Relaxed structures from a DFT study of the coincidence interface of Ru(0001) with Ti-terminated TiN(111)

They can include metastable forms and reference structures, such as a clean host or a free molecule. Learned potentials proposed many of the starting structures, and made any amorphous part.

A slab (N39Ru96Ti52, net moment 8.2 μB), relaxed in r2SCAN with the first 42 atoms held:
187
Lattice="10.8172 0 0 -5.4086 9.368 0 0 0 33.1807" pbc="T T F"
N 1.241 1.209 12.538
N 9.146 0.509 12.572
N 4.123 1.935 12.561
N 7.038 2.648 12.585
N -0.829 3.342 12.561
N 2.091 4.081 12.572
N 4.997 4.837 12.585
N -2.904 5.509 12.585
N 0.021 6.216 12.613
N 2.923 7.017 12.613
N 5.837 7.718 12.561
N -2.106 8.404 12.572
N 0.778 9.129 12.613
Ti 0.004 0.037 13.718
Ti 2.873 0.724 13.718
Ti 0.844 2.865 13.718
Ti 1.758 5.74 13.743
Ti -0.503 7.863 13.743
Ti 2.466 8.76 13.743
Ti 5.772 1.468 13.757
Ti 8.705 2.208 13.766
Ti 3.782 3.613 13.766
Ti 6.649 4.331 13.75
Ti -1.25 5.003 13.757
Ti 4.608 6.523 13.757
Ti -3.357 7.173 13.766
Ru 1.241 1.209 15.985
Ru 3.972 1.2 15.969
Ru 6.758 1.179 15.977
Ru 9.415 1.167 15.977
Ru 2.525 3.518 15.977
Ru 5.323 3.512 15.951
Ru -0.118 3.578 15.969
Ru 8.022 3.593 15.951
Ru 3.865 5.813 15.977
Ru 6.602 5.89 15.951
Ru -1.492 6.002 15.977
Ru 5.276 8.216 15.969
Ru -2.81 8.309 15.977
Ru 1.175 5.907 16.079
Ru 2.613 8.171 16.079
Ru -0.066 8.285 16.079
Ti 10.809 0.005 6.558
Ti 2.908 0.729 6.558
Ti 5.819 1.448 6.558
Ti 8.728 2.169 6.557
Ti 0.822 2.893 6.558
Ti 3.737 3.613 6.557
Ti 6.649 4.331 6.555
Ti -1.256 5.054 6.558
Ti 1.656 5.774 6.562
Ti 4.568 6.492 6.558
Ti -3.334 7.213 6.557
Ti -0.422 7.934 6.562
Ti 2.488 8.654 6.562
N 4.569 0.247 7.676
N 7.478 0.968 7.677
N -0.425 1.689 7.671
N 2.489 2.412 7.671
N 5.4 3.132 7.672
N 8.313 3.849 7.672
N 0.409 4.572 7.676
N 3.322 5.296 7.677
N 6.235 6.013 7.672
N -1.669 6.731 7.677
N 1.241 7.454 7.68
N 4.152 8.175 7.676
N -3.751 8.894 7.671
Ti 9.142 0.491 8.883
Ti 1.241 1.209 8.876
Ti 4.153 1.928 8.884
Ti 7.061 2.649 8.883
Ti -0.839 3.372 8.884
Ti 2.077 4.093 8.883
Ti 4.986 4.815 8.883
Ti -2.917 5.529 8.883
Ti -0.004 6.252 8.891
Ti 2.904 6.977 8.891
Ti 5.816 7.695 8.884
Ti -2.089 8.41 8.883
Ti 0.822 9.133 8.891
N 10.809 0.006 10.123
N 2.906 0.728 10.123
N 5.812 1.45 10.135
N 8.722 2.167 10.129
N 0.824 2.892 10.123
N 3.738 3.619 10.129
N 6.649 4.331 10.133
N -1.254 5.047 10.135
N 1.66 5.777 10.144
N 4.573 6.498 10.135
N -3.329 7.209 10.129
N -0.422 7.93 10.144
N 2.484 8.656 10.144
Ti 4.563 0.242 11.389
Ti 7.467 0.97 11.387
Ti -0.428 1.681 11.377
Ti 2.484 2.418 11.377
Ti 5.387 3.137 11.379
Ti 8.314 3.835 11.379
Ti 0.416 4.57 11.389
Ti 3.329 5.304 11.387
Ti 6.246 6.022 11.379
Ti -1.666 6.721 11.387
Ti 1.241 7.454 11.415
Ti 4.151 8.183 11.389
Ti -3.742 8.895 11.377
Ru -0.111 2.002 18.1
Ru 2.603 1.982 18.1
Ru 5.326 1.983 18.111
Ru 8.022 2.008 18.111
Ru 1.23 4.331 18.129
Ru 3.951 4.305 18.111
Ru 6.649 4.331 18.085
Ru -1.472 4.36 18.111
Ru -2.842 6.682 18.111
Ru 5.277 6.652 18.111
Ru -4.18 9.01 18.1
Ru -1.459 9.025 18.129
Ru 3.951 9.007 18.129
Ru 2.589 6.647 18.166
Ru -0.133 6.69 18.166
Ru 1.266 9.026 18.166
Ru 1.241 1.209 20.211
Ru 3.949 1.216 20.223
Ru 6.661 1.222 20.23
Ru 9.36 1.213 20.222
Ru 2.593 3.543 20.222
Ru 5.303 3.547 20.22
Ru -0.12 3.551 20.223
Ru 8.001 3.558 20.22
Ru -1.481 5.896 20.23
Ru 3.951 5.876 20.23
Ru 6.643 5.889 20.22
Ru -2.823 8.238 20.222
Ru 5.301 8.228 20.223
Ru 1.233 5.887 20.251
Ru -0.113 8.244 20.251
Ru 2.602 8.231 20.251
Ru -0.109 1.99 22.388
Ru 2.592 1.987 22.388
Ru 5.298 1.988 22.391
Ru 8.006 1.991 22.391
Ru -1.463 4.333 22.391
Ru 1.241 4.327 22.389
Ru 3.944 4.327 22.391
Ru 6.649 4.331 22.38
Ru -2.819 6.676 22.391
Ru -0.114 6.673 22.392
Ru 2.595 6.671 22.392
Ru 5.296 6.673 22.391
Ru -4.17 9.018 22.388
Ru -1.467 9.018 22.389
Ru 1.242 9.018 22.392
Ru 3.949 9.017 22.389
Ru 1.241 1.209 24.527
Ru 3.945 1.21 24.527
Ru 6.649 1.21 24.524
Ru 9.354 1.208 24.526
Ru -0.112 3.55 24.527
Ru 2.592 3.55 24.526
Ru 5.298 3.552 24.524
Ru 8 3.551 24.524
Ru -1.465 5.892 24.524
Ru 1.24 5.892 24.529
Ru 3.946 5.892 24.524
Ru 6.65 5.892 24.524
Ru -2.816 8.236 24.526
Ru -0.112 8.236 24.529
Ru 2.594 8.235 24.529
Ru 5.298 8.235 24.527
Ru -0.113 1.989 26.572
Ru 2.593 1.99 26.572
Ru 5.298 1.992 26.573
Ru 8.001 1.99 26.573
Ru -1.466 4.331 26.573
Ru 1.24 4.331 26.572
Ru 3.946 4.332 26.573
Ru 6.649 4.331 26.572
Ru -2.816 6.672 26.573
Ru -0.113 6.675 26.571
Ru 2.592 6.671 26.571
Ru 5.299 6.671 26.573
Ru -4.167 9.014 26.572
Ru -1.463 9.016 26.572
Ru 1.243 9.016 26.571
Ru 3.945 9.015 26.572

A slab (N39Ru96Ti52), relaxed in r2SCAN with the first 42 atoms held:
187
Lattice="10.8172 0 0 -5.4086 9.368 0 0 0 33.3595" pbc="T T F"
N 9.146 0.509 14.885
N 1.241 1.209 14.851
N 4.123 1.935 14.874
N 7.038 2.648 14.898
N -0.829 3.342 14.874
N 2.091 4.081 14.885
N 4.997 4.837 14.898
N -2.904 5.509 14.898
N 0.021 6.216 14.926
N 2.923 7.017 14.926
N 5.837 7.718 14.874
N -2.106 8.404 14.885
N 0.778 9.13 14.926
Ti 0.004 0.037 16.031
Ti 2.873 0.724 16.031
Ti 0.844 2.865 16.031
Ti 5.772 1.468 16.07
Ti 8.705 2.208 16.079
Ti 3.782 3.613 16.079
Ti 6.649 4.332 16.063
Ti -1.25 5.004 16.07
Ti 1.758 5.74 16.056
Ti 4.608 6.523 16.07
Ti -3.357 7.173 16.079
Ti -0.503 7.863 16.056
Ti 2.466 8.76 16.056
Ru 1.241 1.209 18.298
Ru 3.972 1.2 18.282
Ru 6.758 1.179 18.29
Ru 9.415 1.167 18.29
Ru 2.526 3.518 18.29
Ru 5.323 3.512 18.264
Ru -0.118 3.578 18.282
Ru 8.022 3.593 18.264
Ru 3.865 5.813 18.29
Ru 6.603 5.89 18.264
Ru -1.492 6.002 18.29
Ru 5.276 8.216 18.282
Ru -2.81 8.309 18.29
Ru 1.175 5.907 18.392
Ru 2.613 8.171 18.392
Ru -0.066 8.285 18.392
Ru 0.818 2.91 6.195
Ru 4.88 0.474 6.745
Ru 1.964 0.572 6.712
Ru 7.514 0.613 6.749
Ru 10.155 0.658 6.7
Ru 3.515 2.745 6.696
Ru -1.774 3.085 6.718
Ru 2.275 5.059 6.719
Ru -0.388 5.327 6.708
Ru 0.9 7.635 6.746
Ru 6.323 2.903 6.827
Ru 4.923 5.187 6.832
Ru 7.62 5.319 6.834
Ru 3.476 7.507 6.829
Ru 6.153 7.584 6.833
Ru -1.941 7.683 6.827
Ti 0.823 2.889 8.5
Ti 2.956 0.748 8.778
Ti 5.826 1.467 8.792
Ti 8.717 2.12 8.782
Ti 3.767 3.659 8.793
Ti 6.681 4.357 8.819
Ti -1.309 5.059 8.798
Ti 1.615 5.809 8.787
Ti 4.571 6.456 8.826
Ti -3.368 7.232 8.827
Ti -0.44 7.935 8.791
Ti 2.497 8.641 8.796
Ti 5.421 9.324 8.791
N -0.4 1.686 9.941
N 2.48 2.437 9.94
N 0.393 4.55 9.944
N 4.585 0.242 10.035
N 7.462 0.958 10.038
N 5.388 3.137 10.029
N 8.3 3.815 10.014
N 3.294 5.325 10.014
N 6.234 6.015 10.03
N -1.665 6.721 10.031
N 1.237 7.474 10.039
N 4.16 8.186 10.033
N -3.715 8.905 10.009
Ti 9.145 0.495 11.205
Ti 1.24 1.225 11.154
Ti 4.151 1.932 11.208
Ti 7.043 2.637 11.226
Ti -0.824 3.367 11.168
Ti 2.066 4.086 11.165
Ti 4.977 4.82 11.237
Ti -2.917 5.519 11.238
Ti -0.007 6.25 11.213
Ti 2.898 7.002 11.234
Ti 5.821 7.703 11.239
Ti -2.068 8.401 11.225
Ti 0.821 9.133 11.222
N -0.005 0.02 12.431
N 2.9 0.734 12.427
N 8.73 2.17 12.434
N 0.824 2.891 12.412
N 3.724 3.615 12.436
N -1.245 5.039 12.444
N 1.658 5.77 12.448
N 5.806 1.45 12.458
N 6.647 4.329 12.457
N 4.57 6.503 12.458
N -3.326 7.211 12.451
N -0.42 7.927 12.466
N 2.486 8.661 12.466
Ti 4.564 0.247 13.686
Ti 7.47 0.968 13.682
Ti -0.427 1.683 13.667
Ti 2.482 2.419 13.666
Ti 5.386 3.141 13.677
Ti 8.323 3.831 13.669
Ti 0.416 4.568 13.677
Ti 3.322 5.299 13.678
Ti 6.246 6.022 13.681
Ti -1.669 6.718 13.685
Ti 1.235 7.453 13.711
Ti 4.153 8.183 13.689
Ti -3.743 8.904 13.672
Ru -0.112 2.003 20.414
Ru 2.604 1.984 20.414
Ru 5.326 1.985 20.43
Ru 8.019 2.008 20.43
Ru 1.23 4.332 20.445
Ru 3.952 4.307 20.43
Ru 6.649 4.332 20.402
Ru -1.474 4.359 20.43
Ru -2.84 6.68 20.43
Ru 5.279 6.651 20.43
Ru -4.179 9.009 20.414
Ru -1.459 9.024 20.445
Ru 3.95 9.007 20.445
Ru 2.59 6.648 20.486
Ru -0.132 6.689 20.486
Ru 1.264 9.026 20.486
Ru 1.241 1.209 22.538
Ru 3.948 1.215 22.554
Ru 6.663 1.221 22.562
Ru 9.362 1.214 22.552
Ru 2.593 3.542 22.552
Ru 5.302 3.546 22.555
Ru -0.118 3.551 22.554
Ru 8.003 3.558 22.554
Ru -1.481 5.899 22.562
Ru 1.233 5.887 22.583
Ru 3.948 5.875 22.562
Ru 6.642 5.891 22.554
Ru -2.824 8.24 22.552
Ru -0.113 8.245 22.583
Ru 2.602 8.231 22.583
Ru 5.301 8.229 22.554
Ru -0.108 1.989 24.711
Ru 2.59 1.987 24.711
Ru 5.299 1.987 24.712
Ru 8.008 1.991 24.713
Ru -1.463 4.334 24.712
Ru 1.239 4.327 24.712
Ru 3.943 4.326 24.713
Ru 6.649 4.332 24.699
Ru -2.82 6.678 24.713
Ru -0.115 6.675 24.715
Ru 2.594 6.67 24.715
Ru 5.294 6.673 24.712
Ru -4.169 9.019 24.711
Ru -1.467 9.02 24.712
Ru 1.244 9.018 24.715
Ru 3.95 9.016 24.712
Ru 1.241 1.209 26.763
Ru 3.946 1.214 26.761
Ru 6.652 1.212 26.759
Ru 9.354 1.21 26.761
Ru -0.116 3.55 26.761
Ru 2.593 3.55 26.761
Ru 5.298 3.551 26.756
Ru 8.001 3.552 26.756
Ru -1.467 5.894 26.759
Ru 1.239 5.895 26.766
Ru 3.946 5.889 26.759
Ru 6.649 5.892 26.756
Ru -2.817 8.235 26.761
Ru -0.109 8.235 26.766
Ru 2.592 8.233 26.766
Ru 5.301 8.231 26.761
